Relaxed structures: Fm-3m Au(111) on P63/mmc CuAlO2(11-20)

8 cells of Au(111) on 1 of CuAlO2(11-20), with [1-21] along [1-100]; the film is strained by −2.5% and −2.9% in the plane and +3.6% along its normal. The learned potential PET-MAD placed the film on the substrate, for up to three pairs of terminations. DFT then relaxed up to 6 Å on each side of the interface, with the rest of the substrate held and the rest of the film rigid, and the same atoms of each slab alone.

The interface (Al26Au40Cu26O52), relaxed in r2SCAN+rVV10:
144
Lattice="4.9078 0 0 0 11.297 0 0 0 43.2" pbc="T T F"
O 3.458 0.955 6.857
Cu 3.478 2.82 6.927
O 3.457 4.684 6.862
O 1.452 6.603 6.859
Cu 1.434 8.467 6.93
O 1.451 10.332 6.864
Al 0 5.644 7.115
Al 0.001 11.294 7.115
Al 2.454 5.647 8.195
Al 2.454 11.295 8.194
O 0.875 0.986 8.347
O 4.035 6.635 8.348
O 4.035 10.308 8.349
Cu 0.852 2.822 8.399
O 0.873 4.658 8.351
Cu 4.055 8.471 8.399
O 3.286 0.959 9.726
Cu 3.289 2.823 9.737
O 3.285 4.687 9.728
O 1.622 6.607 9.727
Cu 1.621 8.473 9.737
O 1.622 10.338 9.727
Al 4.907 -0.001 9.792
Al 4.907 5.649 9.793
Al 2.454 0 11.142
Al 2.454 5.649 11.142
O 0.822 0.966 11.175
Cu 0.823 2.824 11.175
O 0.821 4.681 11.176
O 4.088 6.616 11.176
Cu 4.088 8.473 11.175
O 4.087 10.33 11.175
Al 0 0 12.585
O 3.272 0.963 12.585
Cu 3.272 2.824 12.585
O 3.272 4.686 12.585
Al 0 5.649 12.585
O 1.636 6.611 12.585
Cu 1.636 8.473 12.585
O 1.636 10.334 12.585
Al 2.454 0 14.002
O 0.818 0.963 14.002
Cu 0.818 2.824 14.002
O 0.818 4.686 14.002
Al 2.454 5.649 14.002
O 4.09 6.611 14.002
Cu 4.09 8.473 14.002
O 4.09 10.334 14.002
Al 0 0 15.419
O 3.272 0.963 15.419
Cu 3.272 2.824 15.419
O 3.272 4.686 15.419
Al 0 5.649 15.419
O 1.636 6.611 15.419
Cu 1.636 8.473 15.419
O 1.636 10.334 15.419
Al 2.454 0 16.836
O 0.818 0.963 16.836
Cu 0.818 2.824 16.836
O 0.818 4.686 16.836
Al 2.454 5.649 16.836
O 4.09 6.611 16.836
Cu 4.09 8.473 16.836
O 4.09 10.334 16.836
Al 0 0 18.252
O 3.272 0.963 18.252
Cu 3.272 2.824 18.252
O 3.272 4.686 18.252
Al 0 5.649 18.252
O 1.636 6.611 18.252
Cu 1.636 8.473 18.252
O 1.636 10.334 18.252
Al 2.453 0 19.683
O 0.817 0.968 19.669
Cu 0.817 2.824 19.667
O 0.817 4.681 19.669
Al 2.454 5.649 19.683
O 4.09 6.617 19.669
Cu 4.09 8.473 19.667
O 4.09 10.329 19.669
Al 4.907 0 21.079
O 3.278 0.961 21.088
Cu 3.28 2.824 21.088
O 3.279 4.686 21.088
Al 4.907 5.648 21.079
O 1.628 6.61 21.088
Cu 1.627 8.473 21.089
O 1.628 10.335 21.089
O 0.847 0.982 22.512
Cu 0.838 2.823 22.469
O 0.847 4.665 22.512
O 4.059 6.631 22.512
Cu 4.067 8.472 22.469
O 4.059 10.314 22.512
Al 2.453 -0.001 22.578
Al 2.453 5.648 22.578
Al 4.906 5.647 23.838
Al 4.906 11.296 23.838
O 3.389 0.99 23.853
O 3.389 4.656 23.852
O 1.516 6.638 23.853
O 1.516 10.305 23.852
Cu 3.375 2.823 23.965
Cu 1.526 8.471 23.964
Au 2.407 1.41 26.341
Au 4.88 2.818 26.276
Au 2.407 4.225 26.341
Au 2.465 7.059 26.346
Au 4.894 8.466 26.267
Au 2.464 9.873 26.346
Au 4.889 5.646 26.42
Au 4.888 11.287 26.42
Au 4.1 1.413 28.836
Au 1.648 2.814 28.804
Au 4.1 4.215 28.835
Au 1.659 5.638 28.835
Au 4.096 7.057 28.828
Au 1.636 8.463 28.81
Au 4.096 9.869 28.828
Au 1.659 11.288 28.835
Au 0.873 1.399 31.257
Au 3.327 2.811 31.257
Au 0.873 4.223 31.257
Au 3.327 5.636 31.257
Au 0.873 7.048 31.257
Au 3.327 8.46 31.257
Au 0.873 9.872 31.257
Au 3.327 11.284 31.257
Au 2.511 1.393 33.725
Au 0.057 2.805 33.725
Au 2.511 4.217 33.725
Au 0.057 5.63 33.725
Au 2.511 7.042 33.725
Au 0.057 8.454 33.725
Au 2.511 9.866 33.725
Au 0.057 11.278 33.725
Au 4.148 1.394 36.255
Au 1.694 2.806 36.255
Au 4.148 4.218 36.255
Au 1.694 5.63 36.255
Au 4.148 7.042 36.255
Au 1.694 8.454 36.255
Au 4.148 9.867 36.255
Au 1.694 11.279 36.255

The strained slab of Fm-3m Au(111) alone (Au40), relaxed in r2SCAN+rVV10:
40
Lattice="4.9078 0 0 0 11.297 0 0 0 23.04" pbc="T T F"
Au 2.405 1.403 6.613
Au 4.859 2.816 6.612
Au 2.405 4.228 6.612
Au 4.859 5.64 6.612
Au 2.405 7.052 6.612
Au 4.859 8.464 6.612
Au 2.405 9.876 6.613
Au 4.859 11.288 6.613
Au 4.058 1.398 9.105
Au 1.604 2.81 9.105
Au 4.058 4.222 9.105
Au 1.604 5.634 9.105
Au 4.058 7.046 9.106
Au 1.604 8.458 9.105
Au 4.058 9.87 9.105
Au 1.604 11.283 9.106
Au 0.814 1.391 11.525
Au 3.268 2.803 11.525
Au 0.814 4.215 11.525
Au 3.268 5.628 11.525
Au 0.814 7.04 11.525
Au 3.268 8.452 11.525
Au 0.814 9.864 11.525
Au 3.268 11.276 11.525
Au 2.451 1.385 13.992
Au 4.905 2.797 13.992
Au 2.451 4.209 13.992
Au 4.905 5.622 13.992
Au 2.451 7.034 13.992
Au 4.905 8.446 13.992
Au 2.451 9.858 13.992
Au 4.905 11.27 13.992
Au 4.089 1.386 16.522
Au 1.635 2.798 16.522
Au 4.089 4.21 16.522
Au 1.635 5.622 16.522
Au 4.089 7.034 16.522
Au 1.635 8.447 16.522
Au 4.089 9.859 16.522
Au 1.635 11.271 16.522
